Relaxed point defects in InGa3N4 (Cm)

Each is one defect in a periodic cell, named by the atoms that it adds and removes. Nearby atoms may have rearranged, and its site needn't be the most stable one. Unless it was free, the lattice is the bulk crystal's, which may come from another functional.

Mn in place of one Ga atom (Ga26In9MnN36, charge +4), loosely relaxed in r2SCAN:
72
Lattice="0 -9.7984 0 9.4126 0 5.0259 -8.6812 -4.8992 5.0246" pbc="T T T"
In 0.007 -6.533 0.005
In 0.001 -3.272 0.003
N 1.85 -0.003 0.991
N -1.542 -9.8 1.47
N -1.514 -6.534 1.473
N -1.519 -3.266 1.473
Ga -1.36 -11.442 2.534
Mn 4.698 -9.801 2.523
Ga -1.356 -8.158 2.532
Ga -1.342 -4.901 2.523
Ga 4.694 -6.483 2.582
Ga 4.695 -3.321 2.583
Ga -4.623 -11.433 2.94
Ga 1.36 -9.806 2.867
Ga -4.625 -8.174 2.94
Ga 1.418 -6.535 2.906
Ga -4.616 -4.904 2.899
Ga 1.415 -3.274 2.904
N 6.234 -9.797 3.371
N -5.62 -13.075 3.482
N 0.435 -11.428 3.475
N -5.62 -9.805 3.479
N 0.44 -8.181 3.478
N -5.618 -6.532 3.484
N 6.446 -6.528 3.479
N 0.425 -4.905 3.474
N 6.444 -3.275 3.477
N 3.35 -9.804 3.59
N -2.868 -11.435 3.745
N -2.87 -8.166 3.743
N 3.176 -6.552 3.713
N -2.87 -4.898 3.723
N 3.175 -3.24 3.709
In -2.632 -9.801 5.023
In 9.375 -9.799 5.01
In -2.616 -6.523 4.976
In 3.38 -4.896 5.019
In -2.618 -3.275 4.984
In 3.394 -8.129 5.05
In 3.394 -1.668 5.053
Ga -5.924 -13.085 5.438
Ga -5.933 -6.521 5.436
Ga 0.182 -11.421 5.471
Ga -5.856 -9.803 5.468
Ga 0.182 -8.189 5.472
Ga 6.217 -6.527 5.5
Ga 0.188 -4.905 5.469
Ga 6.216 -3.279 5.498
Ga 6.163 -9.801 5.602
N -6.776 -11.451 6.025
N -0.767 -9.804 6.023
N -6.78 -8.158 6.023
N 5.251 -8.162 6.033
N -0.779 -6.542 6.006
N 5.253 -4.901 6.015
N -0.777 -3.269 6.007
N 5.252 -1.643 6.031
N 1.861 -11.425 6.474
N -4.173 -9.798 6.485
N 1.859 -8.183 6.476
N 1.859 -4.901 6.477
N -4.155 -13.231 6.599
N -4.154 -6.356 6.598
Ga 2.021 -13.072 7.545
Ga 2.02 -6.532 7.542
Ga 2.032 -9.804 7.564
Ga -1.192 -12.969 7.89
Ga -1.195 -9.801 7.93
Ga -1.192 -6.633 7.889
N 0.506 -13.065 8.741
N 0.504 -6.534 8.742
N 0.535 -9.802 8.76

Mn in place of one Ga atom (Ga26In9MnN36, charge +2, atomic moments summing to 1.9 μB), loosely relaxed in r2SCAN:
72
Lattice="0 -9.7984 0 9.4126 0 5.0259 -8.6812 -4.8992 5.0246" pbc="T T T"
N -1.543 -9.8 1.459
N -1.517 -6.537 1.466
N -1.518 -3.266 1.467
Ga -1.358 -11.436 2.529
Mn 4.679 -9.798 2.519
Ga -1.359 -8.163 2.53
Ga -1.35 -4.901 2.524
Ga 4.683 -6.509 2.567
Ga 4.684 -3.293 2.57
Ga -4.613 -11.433 2.928
Ga 1.394 -9.803 2.878
Ga -4.614 -8.173 2.928
Ga 1.422 -6.534 2.911
Ga -4.61 -4.904 2.905
Ga 1.422 -3.274 2.912
N 6.322 -9.805 3.41
N -5.617 -13.072 3.482
N 0.433 -11.426 3.476
N -5.616 -9.804 3.48
N 0.434 -8.18 3.477
N -5.617 -6.533 3.484
N 6.443 -6.532 3.479
N 0.419 -4.904 3.473
N 6.444 -3.277 3.479
N 3.296 -9.801 3.629
N -2.86 -11.437 3.743
N -2.862 -8.164 3.742
N 3.175 -6.541 3.723
N -2.862 -4.902 3.723
N 3.175 -3.258 3.724
In -8.676 -11.435 5.021
In -2.634 -9.799 5.026
In 3.393 -8.143 5.032
In -2.632 -6.523 5.003
In 3.381 -4.899 5.022
In -2.631 -3.278 5.002
In 3.394 -1.656 5.032
Ga -5.896 -13.084 5.457
Ga 0.18 -11.427 5.478
Ga -5.856 -9.803 5.472
Ga 6.172 -9.802 5.527
Ga 0.179 -8.18 5.478
Ga -5.898 -6.52 5.457
Ga 6.214 -6.532 5.491
Ga 0.183 -4.905 5.475
Ga 6.214 -3.276 5.491
N -6.785 -11.446 6.024
N -0.767 -9.804 6.029
N -6.786 -8.158 6.023
N 5.251 -8.163 6.031
N -0.775 -6.541 6.011
N -6.831 -4.902 6.011
N 5.256 -4.904 6.02
N -0.775 -3.269 6.012
N 5.253 -1.643 6.03
N 1.866 -11.424 6.474
N -4.173 -9.799 6.486
N 1.864 -8.177 6.476
N 1.859 -4.901 6.484
N -4.165 -13.174 6.555
N -4.166 -6.424 6.561
Ga 2.019 -13.069 7.548
Ga 2.018 -6.531 7.548
Ga 2.03 -9.8 7.561
Ga -1.227 -13.026 7.91
Ga -1.209 -9.805 7.942
Ga -1.227 -6.582 7.909
N 0.504 -13.066 8.739
N 0.503 -6.531 8.741
N 0.536 -9.8 8.759
In 0.735 -8.163 10.047
In 0.704 -4.899 10.033

Mn in place of one Ga atom (Ga26In9MnN36, atomic moments summing to 3.7 μB), loosely relaxed in r2SCAN:
72
Lattice="0 -9.7984 0 9.4126 0 5.0259 -8.6812 -4.8992 5.0246" pbc="T T T"
In -0.002 -6.522 0.011
In -0.001 -3.274 0.012
N -1.522 -9.797 1.458
N -1.546 -6.534 1.454
N -1.544 -3.261 1.455
Ga -1.357 -11.428 2.524
Ga 4.686 -9.797 2.526
Ga -1.358 -8.165 2.523
Ga 4.672 -6.526 2.532
Ga -1.372 -4.897 2.507
Ga 4.674 -3.27 2.532
Ga -4.6 -11.433 2.917
Ga 1.433 -9.8 2.905
Ga -4.6 -8.168 2.917
Ga 1.411 -6.535 2.907
Ga -4.609 -4.901 2.923
Ga 1.411 -3.269 2.908
N 0.385 -4.901 3.423
N -5.617 -13.064 3.474
N 0.417 -11.426 3.468
N -5.608 -9.801 3.481
N 6.457 -9.8 3.47
N 0.416 -8.175 3.467
N -5.615 -6.538 3.475
N 6.44 -6.531 3.477
N 6.443 -3.273 3.478
N -2.849 -11.431 3.73
N 3.183 -9.797 3.72
N -2.849 -8.162 3.73
N 3.164 -6.527 3.728
N -2.857 -4.898 3.73
N 3.166 -3.268 3.728
In -2.648 -9.795 5.022
In 3.385 -8.165 5.016
In -2.616 -6.53 5.023
In -8.67 -4.896 5.024
In 3.33 -4.898 5.034
In -2.617 -3.264 5.023
In 3.386 -1.629 5.016
Ga -5.842 -13.067 5.478
Ga 0.191 -11.41 5.473
Ga -5.851 -9.802 5.482
Ga 6.212 -9.8 5.477
Ga 0.192 -8.191 5.473
Ga -5.842 -6.536 5.479
Ga 6.189 -6.534 5.476
Mn 0.186 -4.902 5.484
Ga 6.191 -3.268 5.477
N -0.732 -13.03 6.028
N -6.798 -11.438 6.017
N -0.775 -9.8 6.027
N -6.797 -8.165 6.019
N 5.255 -8.172 6.023
N -0.731 -6.57 6.03
N -6.79 -4.902 6.017
N 5.221 -4.901 6.021
N 5.256 -1.63 6.023
N -4.156 -13.06 6.484
N 1.867 -11.422 6.488
N -4.173 -9.797 6.488
N 1.867 -8.172 6.489
N -4.155 -6.535 6.485
N 1.8 -4.898 6.545
Ga 2.016 -13.039 7.576
Ga 2.035 -9.797 7.562
Ga 2.019 -6.554 7.577
Ga -1.213 -13.058 7.947
Ga -1.222 -9.802 7.943
Ga -1.212 -6.542 7.95
N 0.526 -13.053 8.774
N 0.531 -9.797 8.754
N 0.528 -6.541 8.775

Mn in place of one Ga atom (Ga26In9MnN36, charge -2), loosely relaxed in r2SCAN:
72
Lattice="0 -9.7984 0 9.4126 0 5.0259 -8.6812 -4.8992 5.0246" pbc="T T T"
N -1.531 -9.799 1.462
N -1.522 -6.531 1.466
N -1.522 -3.265 1.468
Ga -1.353 -11.431 2.529
Ga -1.353 -8.167 2.526
Ga 4.679 -6.542 2.537
Ga -1.35 -4.9 2.532
Ga 4.678 -3.267 2.534
Mn 4.644 -0.017 2.502
Ga -4.603 -11.437 2.914
Ga 1.424 -9.803 2.899
Ga -4.607 -8.17 2.913
Ga 1.431 -6.539 2.919
Ga -4.602 -4.904 2.916
Ga 1.43 -3.273 2.918
N 6.394 -9.803 3.446
N -5.614 -13.071 3.481
N 0.423 -11.436 3.479
N -5.616 -9.807 3.476
N 0.419 -8.175 3.478
N -5.619 -6.539 3.474
N 6.447 -6.534 3.479
N 0.419 -4.907 3.479
N 6.446 -3.277 3.478
N -2.854 -11.43 3.733
N 3.225 -9.793 3.662
N -2.856 -8.158 3.726
N 3.178 -6.528 3.734
N -2.852 -4.892 3.73
N 3.179 -3.261 3.734
In -2.661 -13.062 5.037
In 3.395 -11.412 5.013
In -2.651 -9.79 5.023
In 3.391 -8.175 5.015
In -2.658 -6.527 5.028
In 3.387 -4.896 5.029
Ga -5.858 -13.083 5.484
Ga 0.177 -11.439 5.48
Ga -5.857 -9.808 5.477
Ga 6.202 -9.802 5.461
Ga 0.174 -8.173 5.48
Ga -5.86 -6.54 5.474
Ga 6.211 -6.539 5.48
Ga 0.175 -4.905 5.48
Ga 6.211 -3.273 5.481
N -6.801 -11.445 6.027
N -0.773 -9.808 6.024
N -6.804 -8.176 6.025
N 5.26 -8.169 6.025
N -0.774 -6.54 6.017
N -6.822 -4.914 6.009
N 5.264 -4.906 6.028
N -0.773 -3.272 6.018
N 5.264 -1.643 6.027
N -4.179 -13.117 6.526
N 1.862 -11.426 6.479
N -4.181 -9.803 6.49
N 1.854 -8.167 6.483
N -4.181 -6.5 6.512
N 1.854 -4.896 6.488
Ga 2.022 -6.532 7.547
Ga 2.027 -13.063 7.55
Ga 2.03 -9.798 7.55
Ga -1.245 -13.077 7.935
Ga -1.223 -9.805 7.941
Ga -1.247 -6.529 7.933
N 0.518 -13.054 8.74
N 0.514 -6.527 8.741
N 0.53 -9.793 8.752
In 0.719 -14.689 10.035
In 0.734 -11.429 10.046
In 0.73 -8.156 10.044

Mn in place of one Ga atom (Ga26In9MnN36, charge -1, atomic moments summing to 4.6 μB), loosely relaxed in r2SCAN:
72
Lattice="0 -9.7984 0 9.4126 0 5.0259 -8.6812 -4.8992 5.0246" pbc="T T T"
In 0.005 -6.53 0.004
In 0.005 -3.266 0.004
N -1.523 -9.796 1.461
N -1.536 -6.541 1.452
N -1.536 -3.253 1.452
Ga -1.354 -11.429 2.529
Ga 4.681 -9.797 2.534
Ga -1.354 -8.163 2.529
Ga 4.677 -6.53 2.531
Ga -1.35 -4.897 2.507
Ga 4.677 -3.265 2.532
Ga -4.602 -11.433 2.921
Ga 1.424 -9.801 2.915
Ga -4.602 -8.168 2.92
Ga 1.423 -6.525 2.893
Ga -4.608 -4.902 2.915
Ga 1.422 -3.277 2.895
N 0.428 -4.901 3.329
N -5.599 -13.061 3.488
N 0.418 -11.433 3.474
N -5.615 -9.801 3.475
N 6.446 -9.801 3.488
N 0.418 -8.168 3.475
N -5.601 -6.541 3.487
N 6.434 -6.525 3.496
N 6.433 -3.279 3.496
N -2.853 -11.424 3.726
N 3.176 -9.796 3.73
N -2.853 -8.167 3.726
N 3.174 -6.529 3.721
N -2.85 -4.896 3.719
N 3.174 -3.265 3.722
In -2.635 -9.795 5.024
In 3.374 -8.158 5.02
In -2.632 -6.528 5.025
In 3.363 -4.897 5.03
In -2.633 -3.263 5.024
In 3.373 -1.635 5.02
Mn 0.186 -4.903 5.442
Ga -5.843 -13.072 5.478
Ga 0.167 -11.437 5.494
Ga -5.85 -9.801 5.476
Ga 6.205 -9.8 5.483
Ga 0.168 -8.166 5.495
Ga -5.843 -6.531 5.477
Ga 6.197 -6.533 5.484
Ga 6.197 -3.269 5.485
N -6.789 -11.444 6
N 5.249 -11.431 6.026
N -0.771 -9.801 6.034
N -6.788 -8.159 6.002
N 5.249 -8.17 6.026
N -6.803 -4.902 6.022
N 5.255 -4.901 6.026
N -0.815 -12.989 6.062
N -0.815 -6.615 6.064
N -4.172 -13.066 6.492
N 1.861 -11.429 6.495
N -4.17 -9.797 6.485
N 1.861 -8.166 6.495
N -4.172 -6.529 6.492
N 1.93 -4.898 6.55
Ga 2.033 -13.068 7.564
Ga 2.025 -9.797 7.555
Ga 2.032 -6.526 7.563
Ga -1.227 -13.055 7.943
Ga -1.228 -9.801 7.947
Ga -1.227 -6.548 7.944
N 0.527 -13.056 8.763
N 0.527 -9.797 8.758
N 0.528 -6.538 8.763
In 0.734 -4.897 10.04

Mn in place of one Ga atom (Ga26In9MnN36, charge +1, atomic moments summing to 2.9 μB), loosely relaxed in r2SCAN:
72
Lattice="0 -9.7984 0 9.4126 0 5.0259 -8.6812 -4.8992 5.0246" pbc="T T T"
N -1.526 -9.8 1.48
N -1.519 -6.536 1.463
N -1.525 -3.269 1.468
Ga -1.359 -11.439 2.535
Mn 4.69 -9.805 2.527
Ga -1.357 -8.16 2.537
Ga -1.355 -4.905 2.53
Ga 4.673 -3.276 2.548
Ga 4.685 -6.527 2.554
Ga -4.61 -11.433 2.921
Ga 1.389 -9.811 2.878
Ga -4.615 -8.17 2.918
Ga 1.426 -6.538 2.916
Ga -4.608 -4.904 2.91
Ga 1.42 -3.277 2.914
N -5.611 -13.07 3.478
N 0.42 -11.438 3.478
N -5.618 -9.803 3.478
N 6.441 -9.772 3.487
N 0.425 -8.176 3.479
N -5.621 -6.536 3.472
N 6.448 -6.529 3.478
N 0.416 -4.908 3.477
N 6.441 -3.263 3.474
N 3.227 -9.817 3.619
N -2.862 -11.44 3.746
N -2.864 -8.157 3.74
N 3.179 -6.545 3.726
N -2.859 -4.902 3.729
N 3.174 -3.27 3.726
In -8.671 -11.426 5.024
In -2.64 -9.796 5.021
In 3.395 -8.177 5.007
In -2.657 -6.523 5.025
In 3.382 -4.908 5.022
In -2.637 -3.278 5.019
In 3.399 -1.646 5.014
Ga -5.888 -13.088 5.467
Ga 0.179 -11.431 5.479
Ga -5.858 -9.806 5.476
Ga 6.21 -9.794 5.505
Ga 0.174 -8.172 5.479
Ga -5.902 -6.535 5.456
Ga 6.211 -6.534 5.485
Ga 0.176 -4.902 5.48
Ga 6.209 -3.27 5.486
N -6.79 -11.444 6.027
N -0.771 -9.802 6.026
N -6.807 -8.175 6.023
N 5.253 -8.166 6.027
N -0.783 -6.536 6.021
N -6.84 -4.907 6.003
N 5.258 -4.902 6.022
N -0.773 -3.265 6.025
N 5.259 -1.632 6.026
N -4.182 -13.146 6.53
N 1.873 -11.421 6.467
N -4.173 -9.802 6.486
N 1.867 -8.175 6.466
N -4.226 -6.468 6.512
N 1.856 -4.899 6.482
Ga 2.034 -13.063 7.545
Ga 2.026 -6.534 7.541
Ga 2.029 -9.797 7.554
Ga -1.209 -13.044 7.942
Ga -1.219 -9.798 7.94
Ga -1.222 -6.541 7.936
N 0.539 -13.048 8.743
N 0.526 -6.537 8.742
N 0.531 -9.797 8.751
In 0.699 -14.691 10.026
In 0.726 -8.164 10.046

Mn in place of one Ga atom (Ga26In9MnN36, charge +3, atomic moments summing to 1.1 μB), loosely relaxed in r2SCAN:
72
Lattice="0 -9.7984 0 9.4126 0 5.0259 -8.6812 -4.8992 5.0246" pbc="T T T"
In 0.006 -6.538 0.007
In 0 -3.269 0.005
N 1.84 -0.002 0.984
N -1.543 -9.803 1.466
N -1.519 -6.537 1.471
N -1.52 -3.271 1.473
Ga -1.36 -11.44 2.538
Mn 4.684 -9.8 2.527
Ga -1.355 -8.168 2.534
Ga -1.347 -4.906 2.535
Ga 4.68 -6.507 2.572
Ga 4.683 -3.301 2.575
Ga -4.616 -11.438 2.932
Ga 1.383 -9.805 2.876
Ga -4.622 -8.169 2.932
Ga 1.422 -6.533 2.916
Ga -4.616 -4.903 2.908
Ga 1.419 -3.272 2.914
N 6.305 -9.805 3.407
N -5.623 -13.073 3.486
N 0.43 -11.427 3.478
N -5.619 -9.806 3.481
N 0.432 -8.182 3.479
N -5.625 -6.534 3.488
N 6.439 -6.531 3.481
N 0.418 -4.906 3.48
N 6.44 -3.278 3.48
N 3.288 -9.804 3.638
N -2.864 -11.437 3.744
N -2.867 -8.159 3.742
N 3.172 -6.538 3.73
N -2.867 -4.901 3.724
N 3.171 -3.259 3.725
In -2.638 -9.803 5.029
In 3.395 -8.147 5.033
In -2.637 -6.524 5.008
In 3.377 -4.898 5.03
In -2.636 -3.278 5.01
In 3.396 -1.655 5.035
In 9.372 -0.001 5.007
Ga -5.902 -13.086 5.454
Ga 0.18 -11.426 5.474
Ga -5.857 -9.8 5.473
Ga 0.177 -8.181 5.476
Ga -5.909 -6.517 5.454
Ga 6.21 -6.529 5.497
Ga 0.178 -4.904 5.479
Ga 6.212 -3.276 5.496
Ga 6.168 -9.802 5.552
N -6.788 -11.449 6.026
N -0.772 -9.804 6.027
N -6.791 -8.159 6.024
N 5.25 -8.162 6.036
N -0.78 -6.545 6.013
N 5.253 -4.903 6.023
N -0.778 -3.266 6.014
N 5.254 -1.643 6.034
N 1.862 -11.43 6.475
N -4.176 -9.8 6.488
N 1.858 -8.184 6.478
N 1.849 -4.906 6.492
N -4.167 -13.174 6.561
N -4.172 -6.421 6.564
Ga 2.019 -13.071 7.547
Ga 2.019 -6.539 7.547
Ga 2.035 -9.812 7.557
Ga -1.221 -13.003 7.904
Ga -1.216 -9.799 7.938
Ga -1.228 -6.594 7.904
N 0.5 -13.06 8.74
N 0.497 -6.538 8.741
N 0.529 -9.8 8.756

Mo in place of one Ga atom (Ga26In9MoN36, charge +3), loosely relaxed in r2SCAN:
72
Lattice="0 -9.7984 0 9.4126 0 5.0259 -8.6812 -4.8992 5.0246" pbc="T T T"
In 0 -6.525 0.004
In -0.003 -3.275 0.004
N 1.887 -0.004 1.009
N -1.522 -9.8 1.466
N -1.522 -6.535 1.467
N -1.523 -3.266 1.468
Ga -1.356 -11.44 2.526
Mo 4.683 -9.8 2.511
Ga -1.356 -8.159 2.525
Ga -1.346 -4.901 2.518
Ga 4.69 -6.467 2.569
Ga 4.69 -3.334 2.572
Ga -4.618 -11.431 2.931
Ga 1.34 -9.804 2.887
Ga -4.621 -8.177 2.93
Ga 1.42 -6.534 2.91
Ga -4.614 -4.904 2.9
Ga 1.419 -3.275 2.91
N 6.348 -9.796 3.435
N -5.62 -13.072 3.471
N 0.424 -11.435 3.479
N -5.621 -9.805 3.478
N 0.426 -8.172 3.481
N -5.618 -6.536 3.473
N 6.444 -6.531 3.477
N 0.42 -4.905 3.476
N 6.444 -3.275 3.478
N -2.863 -11.424 3.727
N 3.246 -9.801 3.679
N -2.865 -8.177 3.724
N 3.179 -6.55 3.716
N -2.865 -4.901 3.719
N 3.179 -3.248 3.716
In -2.633 -9.799 5.019
In -2.596 -6.541 4.955
In 3.374 -4.9 5.018
In -2.595 -3.259 4.956
In 3.379 -8.108 5.078
In 3.381 -1.691 5.08
Ga -5.928 -13.057 5.421
Ga -5.931 -6.55 5.421
Ga 0.177 -11.422 5.479
Ga -5.86 -9.804 5.466
Ga 0.177 -8.185 5.479
Ga 6.213 -6.529 5.495
Ga 0.188 -4.904 5.474
Ga 6.213 -3.28 5.495
Ga 6.186 -9.802 5.589
N -6.792 -11.439 6.024
N -0.773 -9.803 6.027
N -6.794 -8.168 6.024
N 5.253 -8.167 6.03
N -0.776 -6.54 6.016
N 5.251 -4.904 6.015
N -0.774 -3.269 6.017
N 5.255 -1.64 6.03
N -4.169 -13.118 6.513
N 1.849 -11.425 6.489
N -4.174 -9.798 6.475
N 1.848 -8.176 6.49
N -4.168 -6.479 6.515
N 1.857 -4.901 6.482
Ga 2.019 -13.072 7.547
Ga 2.02 -6.528 7.546
Ga 2.025 -9.801 7.569
Ga -1.179 -12.981 7.911
Ga -1.205 -9.803 7.938
Ga -1.179 -6.623 7.911
N 0.524 -13.066 8.755
N 0.529 -9.8 8.759
N 0.523 -6.532 8.755
In 0.721 -4.899 10.042

Mo in place of one Ga atom (Ga26In9MoN36, charge +1, atomic moments summing to 1.8 μB), loosely relaxed in r2SCAN:
72
Lattice="0 -9.7984 0 9.4126 0 5.0259 -8.6812 -4.8992 5.0246" pbc="T T T"
N -1.528 -6.523 1.448
N -1.528 -3.274 1.449
N -1.483 -9.798 1.471
Ga -1.406 -8.136 2.51
Ga 4.683 -6.526 2.527
Ga -1.361 -4.898 2.52
Ga 4.684 -3.269 2.528
Ga -1.405 -1.661 2.511
Ga -4.614 -11.429 2.91
Mo 1.309 -9.799 2.9
Ga -4.614 -8.174 2.91
Ga 1.444 -6.492 2.911
Ga -4.598 -4.901 2.912
Ga 1.444 -3.309 2.912
N -5.613 -13.068 3.469
N -5.619 -9.801 3.477
N 6.441 -9.801 3.479
N 0.379 -8.114 3.498
N -5.611 -6.536 3.468
N 6.446 -6.533 3.476
N 0.409 -4.901 3.479
N 6.447 -3.27 3.476
N 0.38 -1.688 3.497
N -2.868 -11.43 3.728
N 3.144 -9.795 3.684
N -2.867 -8.165 3.728
N 3.183 -6.533 3.728
N -2.849 -4.898 3.724
N 3.184 -3.263 3.728
In -2.648 -9.797 5.019
In 3.391 -8.159 5.023
In -2.639 -6.53 5.014
In 3.387 -4.898 5.024
In -2.641 -3.265 5.013
In 3.388 -1.634 5.021
Ga -5.822 -13.034 5.457
Ga 0.169 -11.447 5.539
Ga -5.848 -9.801 5.476
Ga 6.22 -9.802 5.479
Ga 0.169 -8.154 5.539
Ga -5.82 -6.565 5.457
Ga 6.203 -6.529 5.47
Ga 0.181 -4.9 5.49
Ga 6.203 -3.275 5.47
N -6.803 -11.433 6.023
N -0.774 -9.8 6.028
N -6.801 -8.167 6.024
N 5.266 -8.176 6.019
N -0.777 -6.525 6.034
N -6.771 -4.901 5.99
N 5.257 -4.902 6.023
N -0.778 -3.277 6.031
N 5.262 -1.629 6.018
N -4.162 -13.057 6.483
N 1.869 -11.429 6.489
N -4.172 -9.797 6.486
N 1.867 -8.167 6.489
N -4.161 -6.538 6.483
N 1.862 -4.898 6.486
Ga -3.987 -4.897 7.521
Ga 2.032 -13.066 7.551
Ga 2.03 -9.798 7.561
Ga 2.033 -6.529 7.55
Ga -1.231 -13.065 7.944
Ga -1.225 -9.801 7.949
Ga -1.228 -6.537 7.947
N 0.528 -13.055 8.743
N 0.529 -9.798 8.749
N 0.531 -6.54 8.745
In 0.736 -11.429 10.041
In 0.737 -8.168 10.042
In 0.74 -4.895 10.004

Mo in place of one Ga atom (Ga26In9MoN36, charge +2, atomic moments summing to 0.9 μB), loosely relaxed in r2SCAN:
72
Lattice="0 -9.7984 0 9.4126 0 5.0259 -8.6812 -4.8992 5.0246" pbc="T T T"
In -0.008 -6.53 0.008
In -0.01 -3.277 0.006
N -1.519 -9.803 1.459
N -1.531 -6.537 1.471
N -1.531 -3.272 1.472
Ga -1.362 -11.438 2.524
Ga -1.362 -8.167 2.525
Ga -1.358 -4.904 2.528
Ga 4.679 -6.478 2.575
Ga 4.68 -3.33 2.576
Ga -4.615 -11.429 2.917
Ga 1.354 -9.806 2.888
Ga -4.618 -8.182 2.917
Ga 1.418 -6.538 2.917
Ga -4.616 -4.906 2.904
Ga 1.418 -3.276 2.917
N 6.408 -9.806 3.441
N -5.62 -13.069 3.465
N 0.412 -11.439 3.476
N -5.625 -9.807 3.477
N 0.413 -8.174 3.476
N -5.62 -6.542 3.468
N 6.446 -6.536 3.483
N 0.412 -4.907 3.477
N 6.447 -3.279 3.483
N -2.865 -11.423 3.725
N 3.184 -9.808 3.684
N -2.868 -8.181 3.724
N 3.169 -6.548 3.736
N -2.871 -4.904 3.731
N 3.169 -3.261 3.736
In -2.645 -9.801 5.026
In -2.623 -6.55 4.976
In 3.366 -4.905 5.032
In -2.619 -3.256 4.974
In 3.375 -8.144 5.06
In 3.377 -1.666 5.062
Ga -5.902 -13.051 5.427
Ga -5.906 -6.559 5.429
Ga 0.171 -11.428 5.477
Ga -5.862 -9.806 5.473
Ga 6.2 -9.805 5.527
Ga 0.17 -8.185 5.476
Ga 6.206 -6.535 5.491
Ga 0.175 -4.907 5.476
Ga 6.208 -3.28 5.491
N -6.801 -11.44 6.027
N -0.778 -9.807 6.028
N -6.803 -8.172 6.026
N 5.253 -8.176 6.023
N -0.782 -6.545 6.013
N -6.78 -4.904 6.021
N 5.248 -4.907 6.02
N -0.78 -3.27 6.015
N 5.256 -1.638 6.022
N -4.173 -13.052 6.511
N 1.846 -11.429 6.488
N -4.18 -9.803 6.485
N 1.844 -8.178 6.488
N -4.179 -6.551 6.516
N 1.844 -4.904 6.492
Ga 2.015 -13.07 7.549
Ga 2.016 -6.536 7.548
Mo -4.012 -4.903 7.511
Ga 2.018 -9.803 7.567
Ga -1.193 -13.017 7.919
Ga -1.212 -9.807 7.944
Ga -1.193 -6.595 7.916
N 0.523 -13.065 8.758
N 0.527 -9.804 8.762
N 0.523 -6.54 8.757
In 0.733 -4.902 10.04

Pt in place of one Ga atom (Ga26In9N36Pt, charge +1, atomic moments summing to 1.7 μB), relaxed in r2SCAN:
72
Lattice="0 -9.7984 0 9.4126 0 5.0259 -8.6812 -4.8992 5.0246" pbc="T T T"
In -0.007 -6.516 0.015
In -0.006 -3.279 0.014
N -1.519 -9.796 1.457
N -1.554 -6.54 1.452
N -1.551 -3.254 1.451
Ga -1.359 -11.423 2.523
Ga 4.683 -9.797 2.531
Ga -1.36 -8.169 2.522
Ga 4.668 -6.522 2.532
Ga -1.437 -4.897 2.471
Ga 4.67 -3.274 2.533
Ga -4.596 -11.428 2.914
Ga 1.437 -9.799 2.898
Ga -4.595 -8.176 2.914
Ga 1.429 -6.568 2.887
Ga -4.617 -4.902 2.927
Ga 1.431 -3.23 2.887
N 0.366 -4.898 3.334
N -5.609 -13.059 3.481
N 0.418 -11.423 3.465
N -5.607 -9.8 3.481
N 6.458 -9.801 3.47
N 0.417 -8.175 3.465
N -5.607 -6.545 3.482
N 6.438 -6.529 3.473
N 6.441 -3.275 3.475
N -2.846 -11.427 3.729
N 3.18 -9.797 3.722
N -2.846 -8.166 3.728
N 3.159 -6.522 3.737
N -2.865 -4.899 3.74
N 3.161 -3.273 3.737
In -2.651 -13.056 5.017
In 3.393 -11.423 5.018
In -2.654 -9.796 5.023
In 3.391 -8.169 5.017
In -2.651 -6.539 5.019
In -8.668 -4.895 5.024
In 3.359 -4.897 5.038
Pt 0.25 -4.906 5.407
Ga -5.843 -13.069 5.48
Ga 0.214 -11.382 5.461
Ga -5.849 -9.801 5.478
Ga 6.214 -9.8 5.482
Ga 0.213 -8.219 5.462
Ga -5.842 -6.533 5.481
Ga 6.186 -6.543 5.47
Ga 6.187 -3.259 5.472
N -0.759 -12.981 6.032
N -6.798 -11.438 6.011
N 5.258 -11.426 6.023
N -0.78 -9.801 6.027
N -6.798 -8.165 6.012
N 5.257 -8.174 6.022
N -0.759 -6.621 6.037
N -6.79 -4.902 6.015
N 5.233 -4.901 6.028
N -4.163 -13.059 6.494
N 1.871 -11.419 6.488
N -4.177 -9.797 6.49
N 1.871 -8.176 6.489
N -4.163 -6.536 6.496
N 1.849 -4.899 6.626
Ga 2.028 -12.997 7.612
Ga 2.04 -9.798 7.567
Ga 2.032 -6.597 7.614
Ga -1.22 -9.802 7.945
Ga -1.22 -13.06 7.975
Ga -1.219 -6.542 7.978
N 0.521 -13.048 8.779
N 0.532 -9.797 8.752
N 0.524 -6.544 8.78
